Relaxed structures from a DFT study of Si at the Σ9 (221)[1-10] symmetric tilt grain boundary in bcc Mo

They can include metastable forms and reference structures, such as a clean host or a free molecule. Learned potentials proposed many of the starting structures, and made any amorphous part.

A periodic cell (144 Mo and 1 Si atoms), relaxed in r2SCAN with the first 21 atoms held:
145
Lattice="6.6838 6.6838 0 -6.6838 6.6838 0 0 0 25.7116" pbc="T T T"
Mo -2.228 5.874 0.525
Mo 2.228 5.874 0.525
Mo 0 12.558 0.525
Mo 0 4.36 0.55
Mo -2.228 11.044 0.55
Mo 2.228 11.044 0.55
Mo -2.228 2.847 0.97
Mo 2.228 2.847 0.97
Mo 0 9.531 0.97
Mo 0 1.44 1.784
Mo -2.228 8.124 1.784
Mo 2.228 8.124 1.784
Mo -2.228 5.255 23.908
Mo 2.228 5.255 23.908
Mo 0 11.939 23.908
Mo -4.456 6.87 24.622
Mo 0 6.87 24.622
Mo 4.456 6.87 24.622
Mo 0 1.664 24.924
Mo -2.228 8.348 24.924
Mo 2.228 8.348 24.924
Mo -4.456 6.599 2.264
Mo 0.001 6.599 2.264
Mo 4.457 6.599 2.266
Mo -2.228 5.029 2.826
Mo 2.227 5.028 2.822
Mo 0.001 11.712 2.823
Mo -0.003 3.583 3.24
Mo -2.228 10.266 3.236
Mo 2.232 10.267 3.24
Mo -4.459 8.778 3.788
Mo 0.004 8.778 3.787
Mo 4.457 8.782 3.786
Mo -2.228 7.304 4.348
Mo 2.229 7.306 4.35
Mo 0 0.622 4.35
Mo 4.456 5.804 4.846
Mo -4.457 5.796 4.854
Mo 0.002 5.797 4.854
Mo -2.228 4.307 5.372
Mo 2.221 4.301 5.363
Mo 0.007 10.984 5.363
Mo -0.006 2.815 5.897
Mo -2.228 9.498 5.882
Mo 2.235 9.499 5.897
Mo -4.463 8.007 6.413
Mo 0.007 8.007 6.412
Mo 4.456 8.022 6.418
Mo -2.228 6.502 6.942
Mo 2.229 6.522 6.947
Mo 0 13.206 6.947
Mo 4.457 5.048 7.424
Mo -4.459 5.027 7.481
Mo 0.006 5.027 7.481
Mo -2.227 3.535 8.005
Mo 2.216 3.533 7.968
Mo 0.013 10.217 7.968
Mo -2.227 8.724 8.43
Mo 0.001 2.056 8.514
Mo 2.228 8.74 8.513
Mo -4.469 7.224 9.043
Mo 0.015 7.224 9.043
Mo 4.456 7.253 9.048
Mo -2.228 5.718 9.552
Mo 2.224 5.773 9.571
Mo 0.006 12.457 9.571
Mo -2.226 10.995 9.903
Mo 0.015 4.282 10.163
Mo 2.214 10.966 10.162
Mo -2.229 2.793 10.611
Mo 2.223 2.767 10.573
Mo 0.004 9.45 10.573
Mo -2.229 7.893 10.902
Mo 0.011 1.379 11.039
Mo 2.219 8.064 11.04
Mo 4.458 6.47 11.748
Mo -4.47 6.396 11.824
Mo 0.017 6.398 11.822
Mo 2.304 4.946 12.079
Mo -2.225 4.969 12.081
Si -2.228 10.045 12.104
Mo -0.074 11.63 12.079
Mo -0.017 0.827 13.385
Mo -2.226 2.342 13.43
Mo 2.191 2.369 13.426
Mo 2.248 7.509 13.384
Mo -2.225 7.66 13.368
Mo 0.04 9.055 13.427
Mo -0.009 3.877 13.87
Mo 2.237 10.56 13.87
Mo -2.227 10.654 14.358
Mo -2.228 5.327 14.621
Mo 2.182 5.315 14.699
Mo 0.046 12.001 14.699
Mo -4.443 6.816 15.157
Mo -0.009 6.818 15.157
Mo 4.457 6.832 15.182
Mo 0.005 1.681 15.706
Mo 2.224 8.364 15.705
Mo -2.227 8.347 15.752
Mo -2.228 3.134 16.124
Mo 2.198 3.122 16.184
Mo 0.033 9.805 16.184
Mo -4.438 4.606 16.693
Mo -0.018 4.607 16.693
Mo 4.456 4.632 16.798
Mo -2.228 6.068 17.245
Mo 2.217 6.087 17.27
Mo 0.01 12.77 17.27
Mo -4.454 7.577 17.767
Mo -0.002 7.576 17.767
Mo 4.456 7.595 17.769
Mo -0.012 2.38 18.281
Mo -2.228 9.058 18.303
Mo 2.238 9.064 18.281
Mo -2.228 3.87 18.805
Mo 2.212 3.86 18.818
Mo 0.016 10.544 18.818
Mo -4.455 5.341 19.326
Mo -0.003 5.34 19.327
Mo 4.456 5.349 19.344
Mo 0.001 0.152 19.863
Mo -2.228 6.83 19.861
Mo 2.226 6.836 19.862
Mo -4.459 8.309 20.383
Mo 0.003 8.31 20.383
Mo 4.456 8.313 20.388
Mo -0.006 3.119 20.895
Mo -2.229 9.803 20.898
Mo 2.233 9.803 20.896
Mo -2.229 4.591 21.406
Mo 2.226 4.59 21.412
Mo 0.001 11.274 21.412
Mo -4.456 6.087 21.955
Mo -0.001 6.087 21.955
Mo 4.455 6.089 21.956
Mo 0 0.877 22.463
Mo -2.229 7.56 22.463
Mo 2.226 7.56 22.464
Mo -2.228 2.356 23.03
Mo 2.227 2.356 23.027
Mo 0 9.04 23.026
Mo -0.002 3.836 23.509
Mo -2.228 10.518 23.512
Mo 2.228 10.519 23.51

A periodic cell (143 Mo and 1 Si atoms), relaxed in r2SCAN with the first 21 atoms held:
144
Lattice="6.6838 6.6838 0 -6.6838 6.6838 0 0 0 25.7116" pbc="T T T"
Mo -2.228 5.874 0.525
Mo 2.228 5.874 0.525
Mo 0 12.558 0.525
Mo 0 4.36 0.55
Mo -2.228 11.044 0.55
Mo 2.228 11.044 0.55
Mo -2.228 2.847 0.97
Mo 2.228 2.847 0.97
Mo 0 9.531 0.97
Mo 0 1.44 1.784
Mo -2.228 8.124 1.784
Mo 2.228 8.124 1.784
Mo -2.228 5.255 23.908
Mo 2.228 5.255 23.908
Mo 0 11.939 23.908
Mo -4.456 6.87 24.622
Mo 0 6.87 24.622
Mo 4.456 6.87 24.622
Mo 0 1.664 24.924
Mo -2.228 8.348 24.924
Mo 2.228 8.348 24.924
Mo -4.455 6.615 2.286
Mo 0.001 6.615 2.285
Mo 4.456 6.614 2.286
Mo -2.228 5.053 2.843
Mo 2.228 5.052 2.842
Mo 0.001 11.737 2.843
Mo 0 3.604 3.256
Mo -2.226 10.288 3.255
Mo 2.229 10.288 3.256
Mo -4.455 8.808 3.811
Mo 0 8.809 3.811
Mo 4.457 8.808 3.811
Mo 0 0.656 4.375
Mo -2.227 7.34 4.375
Mo 2.228 7.343 4.376
Mo -4.456 5.841 4.885
Mo 0.001 5.839 4.883
Mo 4.456 5.838 4.884
Mo -2.23 4.349 5.4
Mo 2.228 4.348 5.399
Mo 0.001 11.033 5.4
Mo 0 2.866 5.928
Mo -2.227 9.549 5.928
Mo 2.229 9.549 5.928
Mo -4.456 8.069 6.451
Mo -0.002 8.068 6.454
Mo 4.458 8.068 6.454
Mo -2.222 6.576 6.986
Mo 2.228 6.577 6.987
Mo -0.004 13.261 6.986
Mo -4.455 5.099 7.516
Mo 0.003 5.096 7.509
Mo 4.455 5.096 7.509
Mo -2.231 3.603 8.03
Mo 2.228 3.603 8.03
Mo 0.004 10.287 8.031
Mo 2.228 8.818 8.549
Mo -0.001 2.13 8.552
Mo -2.227 8.814 8.552
Mo -4.455 7.31 9.087
Mo 0.011 7.319 9.095
Mo 4.447 7.319 9.095
Mo -2.216 5.838 9.608
Mo 2.228 5.845 9.595
Mo -0.011 12.522 9.607
Mo 0.004 4.363 10.164
Mo -2.232 11.048 10.164
Mo 2.228 11.046 10.17
Mo -2.234 2.875 10.666
Mo 2.228 2.877 10.662
Mo 0.005 9.56 10.665
Mo 0.005 1.456 11.064
Mo -2.229 8.138 11.065
Mo 2.23 8.128 11.093
Mo -4.456 6.516 11.755
Mo 0.042 6.54 11.79
Mo 4.414 6.539 11.79
Mo -2.21 5.051 12.081
Mo 2.227 5.082 12.089
Mo -0.017 11.735 12.081
Mo -0.003 0.776 13.384
Mo -2.252 2.292 13.412
Mo 2.229 2.307 13.399
Si 2.227 7.391 13.38
Mo -2.224 7.461 13.384
Mo 0.026 8.976 13.413
Mo -0.04 3.796 13.784
Mo 2.228 10.437 13.792
Mo -2.19 10.48 13.781
Mo -2.243 5.208 14.65
Mo 2.228 5.208 14.645
Mo 0.013 11.892 14.65
Mo -4.456 6.72 15.118
Mo 0.041 6.731 15.069
Mo 4.415 6.731 15.071
Mo 0.002 1.61 15.69
Mo -2.232 8.294 15.69
Mo 2.227 8.287 15.659
Mo 2.227 3.047 16.102
Mo -2.233 3.05 16.099
Mo 0.004 9.735 16.099
Mo -0.006 4.538 16.645
Mo 4.46 4.538 16.645
Mo -4.457 4.529 16.652
Mo -2.216 6.013 17.206
Mo 2.226 6.012 17.218
Mo -0.014 12.697 17.206
Mo -4.457 7.501 17.723
Mo 0.006 7.511 17.712
Mo 4.448 7.512 17.712
Mo -0.001 2.326 18.233
Mo -2.23 9.01 18.233
Mo 2.227 9.003 18.24
Mo -2.231 3.805 18.766
Mo 2.227 3.806 18.762
Mo 0.001 10.49 18.766
Mo -4.456 5.291 19.282
Mo -0.001 5.293 19.288
Mo 4.453 5.293 19.287
Mo -0.006 0.101 19.824
Mo -2.224 6.785 19.824
Mo 2.227 6.783 19.822
Mo -4.456 8.269 20.348
Mo -0.001 8.27 20.343
Mo 4.457 8.27 20.343
Mo -0.001 3.082 20.864
Mo -2.229 9.766 20.864
Mo 2.227 9.766 20.868
Mo -2.23 4.56 21.383
Mo 2.227 4.559 21.383
Mo 0.001 11.243 21.383
Mo -4.457 6.062 21.929
Mo 0 6.059 21.932
Mo 4.454 6.059 21.932
Mo -0.001 0.855 22.443
Mo -2.228 7.539 22.443
Mo 2.227 7.54 22.44
Mo -2.228 2.336 23.012
Mo 2.227 2.337 23.009
Mo -0.002 9.02 23.012
Mo -0.002 3.825 23.492
Mo -2.229 10.509 23.491
Mo 2.227 10.508 23.489

A periodic cell (143 Mo and 1 Si atoms), relaxed in r2SCAN with the first 21 atoms held:
144
Lattice="6.6838 6.6838 0 -6.6838 6.6838 0 0 0 25.7116" pbc="T T T"
Mo -2.228 5.874 0.525
Mo 2.228 5.874 0.525
Mo 0 12.558 0.525
Mo 0 4.36 0.55
Mo -2.228 11.044 0.55
Mo 2.228 11.044 0.55
Mo -2.228 2.847 0.97
Mo 2.228 2.847 0.97
Mo 0 9.531 0.97
Mo 0 1.44 1.784
Mo -2.228 8.124 1.784
Mo 2.228 8.124 1.784
Mo -2.228 5.255 23.908
Mo 2.228 5.255 23.908
Mo 0 11.939 23.908
Mo -4.456 6.87 24.622
Mo 0 6.87 24.622
Mo 4.456 6.87 24.622
Mo 0 1.664 24.924
Mo -2.228 8.348 24.924
Mo 2.228 8.348 24.924
Mo -4.455 6.612 2.28
Mo 0 6.614 2.282
Mo 4.455 6.613 2.28
Mo -2.229 5.051 2.844
Mo 2.229 5.052 2.844
Mo 0.001 11.735 2.846
Mo 0.001 3.604 3.254
Mo -2.226 10.286 3.253
Mo 2.227 10.285 3.253
Mo -4.456 8.807 3.812
Mo 0 8.806 3.812
Mo 4.457 8.807 3.813
Mo 0 0.656 4.367
Mo -2.231 7.337 4.373
Mo 2.229 7.337 4.373
Mo -4.458 5.837 4.891
Mo -0.001 5.835 4.885
Mo 4.458 5.837 4.889
Mo -2.233 4.342 5.398
Mo 2.232 4.342 5.398
Mo -0.001 11.027 5.401
Mo 0 2.861 5.932
Mo -2.229 9.543 5.931
Mo 2.229 9.543 5.931
Mo -0.001 8.06 6.449
Mo -4.46 8.062 6.452
Mo 4.458 8.062 6.452
Mo -2.232 6.57 6.992
Mo 2.232 6.569 6.991
Mo -0.001 13.252 6.995
Mo -4.463 5.088 7.521
Mo 0 5.084 7.504
Mo 4.465 5.089 7.522
Mo -2.243 3.6 8.041
Mo 2.242 3.599 8.041
Mo 0 10.28 8.022
Mo 0 2.127 8.545
Mo -2.232 8.8 8.54
Mo 2.232 8.8 8.54
Mo -4.465 7.308 9.099
Mo 0 7.283 9.072
Mo 4.464 7.308 9.099
Mo -2.24 5.827 9.603
Mo 2.238 5.826 9.604
Mo 0 12.531 9.616
Mo -0.001 4.351 10.177
Mo -2.184 11.041 10.21
Mo 2.18 11.04 10.21
Mo -0.001 9.509 10.617
Mo -2.247 2.88 10.657
Mo 2.245 2.878 10.658
Mo 0 1.507 11.042
Mo -2.237 8.116 11.051
Mo 2.239 8.117 11.052
Mo -4.467 6.504 11.808
Mo 0.001 6.507 11.752
Mo 4.467 6.508 11.806
Mo -2.235 5.041 12.093
Mo 2.235 5.04 12.094
Si -0.001 11.579 12.07
Mo 0 0.729 13.297
Mo 0 9.041 13.346
Mo -2.22 2.31 13.405
Mo 2.218 2.31 13.405
Mo -2.21 7.477 13.381
Mo 2.21 7.476 13.381
Mo -0.001 3.801 13.788
Mo -2.262 10.507 13.774
Mo 2.263 10.505 13.775
Mo 0 11.894 14.578
Mo -2.219 5.222 14.651
Mo 2.219 5.222 14.652
Mo -4.439 6.731 15.105
Mo 4.439 6.733 15.106
Mo -0.001 6.752 15.12
Mo -0.001 1.607 15.635
Mo -2.222 8.31 15.689
Mo 2.222 8.311 15.689
Mo -2.226 3.058 16.088
Mo 2.225 3.058 16.088
Mo 0 9.768 16.087
Mo -4.468 4.554 16.639
Mo 4.467 4.554 16.639
Mo 0 4.537 16.652
Mo -2.228 6.02 17.215
Mo 2.225 6.02 17.214
Mo -0.002 12.721 17.204
Mo -4.461 7.523 17.713
Mo 0 7.522 17.723
Mo 4.46 7.524 17.714
Mo -0.001 2.33 18.231
Mo -2.227 9.018 18.237
Mo 2.225 9.019 18.237
Mo -2.231 3.815 18.764
Mo 2.23 3.815 18.763
Mo 0 10.502 18.763
Mo -4.459 5.304 19.286
Mo -0.001 5.299 19.289
Mo 4.457 5.303 19.286
Mo -0.001 0.107 19.822
Mo -2.231 6.793 19.824
Mo 2.23 6.793 19.824
Mo -4.455 8.277 20.348
Mo 0 8.277 20.347
Mo 4.455 8.277 20.347
Mo 0 3.086 20.859
Mo -2.227 9.772 20.862
Mo 2.226 9.772 20.862
Mo -2.229 4.563 21.383
Mo 2.228 4.564 21.383
Mo -0.001 11.251 21.382
Mo -4.457 6.064 21.93
Mo -0.001 6.062 21.928
Mo 4.455 6.064 21.93
Mo -0.001 0.86 22.443
Mo -2.229 7.542 22.443
Mo 2.227 7.542 22.443
Mo -2.228 2.339 23.003
Mo 2.227 2.339 23.004
Mo -0.001 9.022 23.005
Mo -0.001 3.825 23.491
Mo -2.229 10.509 23.489
Mo 2.227 10.509 23.49

A periodic cell (144 Mo and 1 Si atoms), relaxed in r2SCAN with the first 21 atoms held:
145
Lattice="6.6838 6.6838 0 -6.6838 6.6838 0 0 0 25.7116" pbc="T T T"
Mo -2.228 5.874 0.525
Mo 2.228 5.874 0.525
Mo 0 12.558 0.525
Mo 0 4.36 0.55
Mo -2.228 11.044 0.55
Mo 2.228 11.044 0.55
Mo -2.228 2.847 0.97
Mo 2.228 2.847 0.97
Mo 0 9.531 0.97
Mo 0 1.44 1.784
Mo -2.228 8.124 1.784
Mo 2.228 8.124 1.784
Mo -2.228 5.255 23.908
Mo 2.228 5.255 23.908
Mo 0 11.939 23.908
Mo -4.456 6.87 24.622
Mo 0 6.87 24.622
Mo 4.456 6.87 24.622
Mo 0 1.664 24.924
Mo -2.228 8.348 24.924
Mo 2.228 8.348 24.924
Mo -4.456 6.604 2.262
Mo 0.002 6.603 2.261
Mo 4.455 6.602 2.261
Mo -2.23 5.032 2.828
Mo 2.228 5.03 2.826
Mo 0.001 11.717 2.828
Mo 0.001 3.587 3.241
Mo -2.228 10.27 3.241
Mo 2.227 10.27 3.232
Mo -4.456 8.784 3.785
Mo -0.002 8.78 3.797
Mo 4.459 8.781 3.796
Mo -0.006 0.624 4.349
Mo -2.223 7.308 4.349
Mo 2.227 7.307 4.35
Mo -4.456 5.81 4.856
Mo -0.001 5.8 4.855
Mo 4.457 5.801 4.854
Mo -2.228 4.308 5.362
Mo 2.228 4.308 5.37
Mo 0 10.992 5.362
Mo 0.008 2.822 5.901
Mo -2.235 9.505 5.901
Mo 2.228 9.502 5.886
Mo -4.456 8.018 6.408
Mo -0.001 8.015 6.417
Mo 4.456 8.015 6.418
Mo 2.228 6.511 6.933
Mo -2.206 6.533 6.962
Mo -0.022 13.218 6.961
Mo -4.455 5.061 7.426
Mo -0.012 5.025 7.474
Mo 4.47 5.025 7.474
Mo -2.215 3.537 7.972
Mo 2.229 3.524 7.985
Mo -0.012 10.222 7.973
Mo 0.006 2.054 8.506
Mo -2.233 8.739 8.506
Mo 2.228 8.754 8.456
Mo 0.04 7.225 9.095
Mo 4.415 7.225 9.095
Mo -4.456 7.278 9.05
Mo 2.228 5.651 9.503
Mo -2.207 5.784 9.575
Mo -0.02 12.468 9.575
Mo 2.229 11.092 9.882
Mo -0.019 4.249 10.144
Mo -2.207 10.933 10.146
Mo -2.203 2.743 10.564
Mo 2.227 2.767 10.614
Mo -0.026 9.426 10.565
Si 2.228 7.719 10.783
Mo -0.01 1.371 11.042
Mo -2.218 8.057 11.041
Mo -4.454 6.427 11.799
Mo 0.018 6.403 11.829
Mo 4.441 6.402 11.827
Mo 2.231 9.928 12.016
Mo -2.256 4.95 12.086
Mo 2.229 4.961 12.05
Mo 0.029 11.633 12.087
Mo 2.229 7.643 13.237
Mo 0.038 0.831 13.39
Mo 2.229 2.37 13.426
Mo -2.262 7.515 13.389
Mo -2.116 2.351 13.535
Mo -0.11 9.038 13.535
Mo 0.011 3.88 13.879
Mo -2.241 10.565 13.879
Mo 2.228 10.665 14.275
Mo 2.228 5.369 14.599
Mo -2.184 5.328 14.703
Mo -0.044 12.011 14.704
Mo -4.455 6.831 15.208
Mo 0.02 6.828 15.153
Mo 4.436 6.828 15.152
Mo 0.021 1.672 15.729
Mo 2.228 8.345 15.705
Mo -2.249 8.357 15.729
Mo 2.228 3.149 16.119
Mo -2.198 3.122 16.174
Mo -0.028 9.806 16.174
Mo 0.022 4.607 16.691
Mo 4.434 4.608 16.692
Mo -4.455 4.622 16.775
Mo 2.228 6.077 17.236
Mo -2.211 6.083 17.269
Mo -0.018 12.766 17.268
Mo -4.456 7.584 17.783
Mo 0.003 7.577 17.759
Mo 4.452 7.577 17.76
Mo 0.012 2.382 18.282
Mo -2.241 9.067 18.281
Mo 2.228 9.056 18.287
Mo -2.216 3.859 18.817
Mo 2.228 3.869 18.803
Mo -0.012 10.543 18.816
Mo -4.457 5.347 19.335
Mo 0.004 5.342 19.323
Mo 4.45 5.341 19.323
Mo -0.005 0.149 19.861
Mo -2.223 6.833 19.861
Mo 2.228 6.832 19.854
Mo -4.455 8.313 20.387
Mo -0.002 8.31 20.38
Mo 4.458 8.31 20.38
Mo 0.005 3.118 20.894
Mo -2.233 9.803 20.894
Mo 2.227 9.801 20.895
Mo -2.229 4.59 21.407
Mo 2.227 4.592 21.404
Mo 0 11.274 21.407
Mo -4.456 6.087 21.957
Mo 0.001 6.086 21.955
Mo 4.454 6.087 21.955
Mo -0.002 0.877 22.463
Mo -2.227 7.561 22.463
Mo 2.228 7.561 22.459
Mo -2.227 2.356 23.024
Mo 2.229 2.356 23.031
Mo -0.001 9.039 23.025
Mo 0 3.835 23.507
Mo -2.228 10.52 23.506
Mo 2.228 10.517 23.508

A periodic cell (144 Mo and 1 Si atoms), relaxed in r2SCAN with the first 21 atoms held:
145
Lattice="6.6838 6.6838 0 -6.6838 6.6838 0 0 0 25.7116" pbc="T T T"
Mo -2.228 5.874 0.525
Mo 2.228 5.874 0.525
Mo 0 12.558 0.525
Mo 0 4.36 0.55
Mo -2.228 11.044 0.55
Mo 2.228 11.044 0.55
Mo -2.228 2.847 0.97
Mo 2.228 2.847 0.97
Mo 0 9.531 0.97
Mo 0 1.44 1.784
Mo -2.228 8.124 1.784
Mo 2.228 8.124 1.784
Mo -2.228 5.255 23.908
Mo 2.228 5.255 23.908
Mo 0 11.939 23.908
Mo -4.456 6.87 24.622
Mo 0 6.87 24.622
Mo 4.456 6.87 24.622
Mo 0 1.664 24.924
Mo -2.228 8.348 24.924
Mo 2.228 8.348 24.924
Mo -4.457 6.629 2.263
Mo 0 6.63 2.259
Mo 4.456 6.629 2.263
Mo -2.227 5.07 2.831
Mo 2.226 5.07 2.831
Mo -0.001 11.753 2.831
Mo 0 3.624 3.229
Mo -2.227 10.309 3.232
Mo 2.227 10.309 3.232
Mo -4.454 8.835 3.787
Mo 0 8.835 3.783
Mo 4.453 8.835 3.787
Mo -0.001 0.686 4.346
Mo -2.23 7.371 4.344
Mo 2.229 7.37 4.345
Mo -0.001 5.875 4.849
Mo -4.456 5.871 4.85
Mo 4.455 5.871 4.851
Mo -2.231 4.384 5.362
Mo 2.229 4.383 5.362
Mo 0 11.072 5.369
Mo 0 2.905 5.885
Mo -2.22 9.592 5.892
Mo 2.219 9.592 5.892
Mo -4.454 8.11 6.411
Mo -0.001 8.115 6.405
Mo 4.452 8.11 6.411
Mo -2.232 6.631 6.936
Mo 2.232 6.631 6.938
Mo -0.001 13.307 6.938
Mo 0 5.155 7.444
Mo -4.452 5.143 7.467
Mo 4.453 5.142 7.466
Mo -2.24 3.656 7.965
Mo 2.239 3.656 7.966
Mo 0 10.354 7.989
Mo -0.001 2.179 8.481
Mo -2.214 8.868 8.501
Mo 2.214 8.869 8.502
Mo -4.465 7.384 9.032
Mo -0.001 7.405 9.029
Mo 4.464 7.383 9.032
Mo -2.238 5.913 9.542
Mo 2.238 5.914 9.542
Mo -0.001 12.569 9.552
Mo 0 4.456 9.961
Mo -2.215 11.105 10.104
Mo 2.213 11.105 10.104
Mo -2.265 2.941 10.579
Mo 2.264 2.941 10.578
Mo -0.002 9.639 10.643
Mo 0 1.497 11.029
Mo -2.254 8.219 11.056
Mo 2.254 8.219 11.057
Mo -4.482 6.617 11.687
Mo 4.481 6.619 11.687
Mo 0 6.668 11.653
Mo -2.285 5.152 12.038
Mo 2.284 5.15 12.038
Mo 0 11.83 12.069
Mo -0.001 3.836 12.368
Mo 0 0.89 13.432
Mo -2.229 2.3 13.413
Mo 2.229 2.303 13.413
Mo -2.201 7.445 13.374
Mo 2.202 7.443 13.375
Mo 0.003 8.992 13.395
Mo -2.233 10.468 13.82
Mo 2.233 10.47 13.822
Mo 0 11.849 14.647
Si 0 3.546 14.67
Mo -2.162 5.129 14.691
Mo 2.164 5.127 14.693
Mo -4.419 6.654 15.103
Mo 0.001 6.683 15.136
Mo 4.42 6.653 15.104
Mo -2.215 8.246 15.706
Mo 2.215 8.246 15.706
Mo 0 1.421 15.859
Mo 0.001 9.693 16.122
Mo -2.241 2.974 16.181
Mo 2.243 2.975 16.18
Mo -4.45 4.49 16.666
Mo 4.451 4.49 16.667
Mo 0 4.511 16.878
Mo -2.235 5.971 17.246
Mo 2.235 5.972 17.247
Mo 0 12.615 17.248
Mo -4.431 7.453 17.769
Mo 0 7.477 17.759
Mo 4.431 7.453 17.77
Mo -0.001 2.263 18.349
Mo -2.224 8.964 18.263
Mo 2.223 8.965 18.264
Mo -2.244 3.765 18.826
Mo 2.245 3.765 18.827
Mo 0 10.446 18.793
Mo -4.459 5.254 19.314
Mo 4.458 5.254 19.314
Mo -0.001 5.273 19.36
Mo 0 0.057 19.863
Mo -2.225 6.757 19.862
Mo 2.225 6.757 19.863
Mo -4.446 8.238 20.381
Mo 0.001 8.249 20.374
Mo 4.447 8.238 20.382
Mo 0 3.054 20.907
Mo -2.224 9.739 20.896
Mo 2.224 9.739 20.896
Mo -2.233 4.535 21.411
Mo 2.232 4.536 21.411
Mo -0.001 11.22 21.406
Mo -4.456 6.043 21.953
Mo 0 6.048 21.963
Mo 4.456 6.043 21.953
Mo 0 0.84 22.459
Mo -2.226 7.528 22.458
Mo 2.225 7.528 22.457
Mo -2.229 2.329 23.035
Mo 2.229 2.329 23.034
Mo 0 9.016 23.034
Mo 0 3.815 23.512
Mo -2.227 10.502 23.508
Mo 2.225 10.502 23.508

A periodic cell (143 Mo and 1 Si atoms), relaxed in r2SCAN with the first 21 atoms held:
144
Lattice="6.6838 6.6838 0 -6.6838 6.6838 0 0 0 25.7116" pbc="T T T"
Mo -2.228 5.874 0.525
Mo 2.228 5.874 0.525
Mo 0 12.558 0.525
Mo 0 4.36 0.55
Mo -2.228 11.044 0.55
Mo 2.228 11.044 0.55
Mo -2.228 2.847 0.97
Mo 2.228 2.847 0.97
Mo 0 9.531 0.97
Mo 0 1.44 1.784
Mo -2.228 8.124 1.784
Mo 2.228 8.124 1.784
Mo -2.228 5.255 23.908
Mo 2.228 5.255 23.908
Mo 0 11.939 23.908
Mo -4.456 6.87 24.622
Mo 0 6.87 24.622
Mo 4.456 6.87 24.622
Mo 0 1.664 24.924
Mo -2.228 8.348 24.924
Mo 2.228 8.348 24.924
Mo -4.456 6.616 2.286
Mo 0 6.615 2.286
Mo 4.455 6.615 2.287
Mo -2.227 5.051 2.843
Mo 2.228 5.053 2.843
Mo 0 11.736 2.844
Mo 0 3.602 3.255
Mo -2.227 10.286 3.256
Mo 2.228 10.286 3.256
Mo -4.456 8.808 3.815
Mo 0 8.806 3.814
Mo 4.457 8.806 3.815
Mo -0.001 0.655 4.377
Mo -2.228 7.338 4.376
Mo 2.227 7.338 4.377
Mo -4.455 5.836 4.887
Mo 0 5.835 4.888
Mo 4.456 5.836 4.886
Mo -2.229 4.344 5.402
Mo 2.228 4.343 5.402
Mo 0 11.031 5.402
Mo 0 2.859 5.938
Mo -2.227 9.547 5.932
Mo 2.228 9.547 5.931
Mo -4.457 8.064 6.455
Mo 0 8.064 6.455
Mo 4.456 8.064 6.455
Mo -2.23 6.572 6.988
Mo 2.231 6.572 6.987
Mo 0 13.254 6.992
Mo -4.458 5.093 7.518
Mo 0.001 5.086 7.51
Mo 4.46 5.094 7.518
Mo -2.228 3.595 8.034
Mo 2.228 3.595 8.033
Mo 0 10.287 8.035
Mo -2.227 8.81 8.549
Mo 2.227 8.809 8.548
Mo 0.001 2.12 8.567
Mo -4.465 7.313 9.098
Mo -0.001 7.311 9.088
Mo 4.466 7.313 9.099
Mo -2.223 5.827 9.599
Mo 2.224 5.827 9.599
Mo 0.001 12.527 9.63
Mo 0.001 4.346 10.166
Mo -2.213 11.04 10.174
Mo 2.213 11.04 10.173
Mo -2.219 2.861 10.672
Mo 2.219 2.861 10.673
Mo 0 9.585 10.679
Mo 0.002 1.426 11.148
Mo -2.219 8.136 11.054
Mo 2.222 8.137 11.053
Mo -4.422 6.508 11.76
Mo 0 6.545 11.771
Mo 4.424 6.505 11.761
Mo -2.224 5.046 12.072
Mo 2.224 5.047 12.073
Mo 0 11.718 12.2
Mo -2.228 2.303 13.404
Mo 2.23 2.304 13.406
Mo -2.23 7.5 13.384
Mo 2.23 7.498 13.383
Mo -0.001 9.047 13.45
Mo 0 0.6 13.491
Mo 0 3.765 13.767
Mo -2.249 10.507 13.779
Mo 2.246 10.504 13.781
Mo -2.214 5.223 14.627
Mo 2.212 5.222 14.629
Si 0 11.74 14.771
Mo -4.488 6.716 15.061
Mo 0 6.72 15.11
Mo 4.487 6.715 15.06
Mo -0.001 1.692 15.689
Mo -2.236 8.281 15.707
Mo 2.234 8.28 15.706
Mo -2.236 3.067 16.095
Mo 2.234 3.067 16.096
Mo -0.001 9.681 16.156
Mo -4.496 4.556 16.588
Mo -0.001 4.561 16.649
Mo 4.495 4.557 16.587
Mo -2.243 6.02 17.203
Mo 2.24 6.02 17.203
Mo -0.002 12.733 17.21
Mo -4.467 7.531 17.711
Mo 0 7.501 17.73
Mo 4.465 7.53 17.712
Mo -0.001 2.34 18.241
Mo -2.236 9.013 18.244
Mo 2.234 9.013 18.244
Mo 2.245 3.825 18.75
Mo -2.247 3.824 18.75
Mo 0 10.501 18.767
Mo -4.461 5.304 19.282
Mo -0.001 5.298 19.29
Mo 4.459 5.304 19.282
Mo -0.001 0.109 19.82
Mo -2.233 6.794 19.817
Mo 2.232 6.795 19.818
Mo -4.459 8.279 20.346
Mo 0 8.275 20.349
Mo 4.46 8.279 20.346
Mo 0 3.09 20.855
Mo -2.228 9.773 20.861
Mo 2.226 9.774 20.861
Mo -2.232 4.563 21.383
Mo 2.231 4.563 21.383
Mo -0.001 11.249 21.382
Mo -4.457 6.065 21.924
Mo -0.001 6.065 21.929
Mo 4.456 6.064 21.923
Mo 0 0.86 22.444
Mo -2.229 7.542 22.441
Mo 2.229 7.542 22.441
Mo -2.228 2.341 23.002
Mo 2.226 2.341 23.004
Mo 0 9.023 23.005
Mo -0.001 3.828 23.49
Mo -2.229 10.509 23.492
Mo 2.227 10.509 23.492
